Relaxed crystal structures

CaGa2Te4 (P4/nbm), relaxed in r2SCAN+rVV10:
{"group": "P4/nbm", "origin": 1, "cell": {"a": 8.047, "c": 6.684}, "sites": [["Ca", "2a", 0, 0, 0], ["Ga", "2c", 0, 0.5, 0], ["Ga", "2d", 0, 0.5, 0.5], ["Te", "8m", 0.1793, 0.6793, 0.247]]}

K2Ga3Te4 (R-3m), relaxed in r2SCAN+rVV10:
{"group": "R-3m", "cell": {"a": 8.579, "c": 28.587}, "sites": [["K", "3a", 0, 0, 0], ["K", "9d", 0.5, 0, 0.5], ["Ga", "18h", 0.4904, 0.5096, 0.0425], ["Te", "18h", 0.1669, 0.8331, 0.0804], ["Te", "6c", 0, 0, 0.2556]]}

SrGa3Te4 (R-3m), relaxed in r2SCAN+rVV10:
{"group": "R-3m", "cell": {"a": 8.354, "c": 26.477}, "sites": [["Sr", "3a", 0, 0, 0], ["Sr", "3b", 0, 0, 0.5], ["Ga", "18h", 0.4987, 0.5013, 0.0459], ["Te", "18h", 0.1609, 0.8391, 0.0874], ["Te", "6c", 0, 0, 0.242]]}

SrGa3Te4 (P-3m1), relaxed in r2SCAN+rVV10:
{"group": "P-3m1", "cell": {"a": 8.446, "c": 8.841}, "sites": [["Sr", "1a", 0, 0, 0], ["Sr", "1b", 0, 0, 0.5], ["Ga", "6i", 0.5007, 0.4993, 0.1372], ["Te", "6i", 0.168, 0.832, 0.2565], ["Te", "2d", "2/3", "1/3", 0.2733]]}

BaGa3Te4 (R-3m), relaxed in r2SCAN+rVV10:
{"group": "R-3m", "cell": {"a": 8.38, "c": 28.789}, "sites": [["Ba", "3a", 0, 0, 0], ["Ba", "3b", 0, 0, 0.5], ["Ga", "18h", 0.4974, 0.5026, 0.0427], ["Te", "18h", 0.1644, 0.8356, 0.0831], ["Te", "6c", 0, 0, 0.2498]]}

BaSrGa6Te8 (R-3m), relaxed in r2SCAN+rVV10:
{"group": "R-3m", "cell": {"a": 8.36, "c": 27.924}, "sites": [["Sr", "3a", 0, 0, 0], ["Ba", "3b", 0, 0, 0.5], ["Ga", "18h", 0.4982, 0.5018, 0.0435], ["Te", "18h", 0.1608, 0.8392, 0.0826], ["Te", "6c", 0, 0, 0.2469]]}

K2Ga3Te4 (C2/m), relaxed in r2SCAN+rVV10:
{"group": "C2/m", "cell": {"a": 14.798, "b": 8.545, "c": 10.768, "beta": 117.29}, "sites": [["K", "2a", 0, 0, 0], ["K", "2d", 0, 0.5, 0.5], ["K", "4f", 0.25, 0.25, 0.5], ["Ga", "4i", 0.5338, 0, 0.1264], ["Ga", "8j", 0.2977, 0.2412, 0.1275], ["Te", "4i", 0.2463, 0, 0.2394], ["Te", "8j", 0.9982, 0.2479, 0.2428], ["Te", "4i", 0.7457, 0, 0.2363]]}

SrGa3Te4 (P-6m2), relaxed in r2SCAN+rVV10:
{"group": "P-6m2", "cell": {"a": 8.294, "c": 9.162}, "sites": [["Sr", "1a", 0, 0, 0], ["Sr", "1d", "1/3", "2/3", 0.5], ["Ga", "6n", 0.4979, 0.5021, 0.1332], ["Te", "6n", 0.1617, 0.8383, 0.2569], ["Te", "2i", "2/3", "1/3", 0.2635]]}

BaGa4Te5 (C2/m), relaxed in r2SCAN+rVV10:
{"group": "C2/m", "cell": {"a": 7.223, "b": 21.214, "c": 9.676, "beta": 108.23}, "sites": [["Ba", "2a", 0, 0, 0], ["Ba", "2d", 0, 0.5, 0.5], ["Ga", "8j", 0.0511, 0.2096, 0.1324], ["Ga", "8j", 0.053, 0.3981, 0.1323], ["Te", "4i", 0.7614, 0, 0.2578], ["Te", "8j", 0.7835, 0.197, 0.27], ["Te", "8j", 0.7667, 0.39, 0.2493]]}

K2Ga3Te4 (C2/m), relaxed in r2SCAN:
{"group": "C2/m", "cell": {"a": 14.911, "b": 8.621, "c": 10.857, "beta": 117.28}, "sites": [["K", "2a", 0, 0, 0], ["K", "2d", 0, 0.5, 0.5], ["K", "4f", 0.25, 0.25, 0.5], ["Ga", "4i", 0.5334, 0, 0.1256], ["Ga", "8j", 0.2976, 0.2409, 0.127], ["Te", "4i", 0.2469, 0, 0.2382], ["Te", "8j", 0.9972, 0.25, 0.2408], ["Te", "4i", 0.7447, 0, 0.234]]}
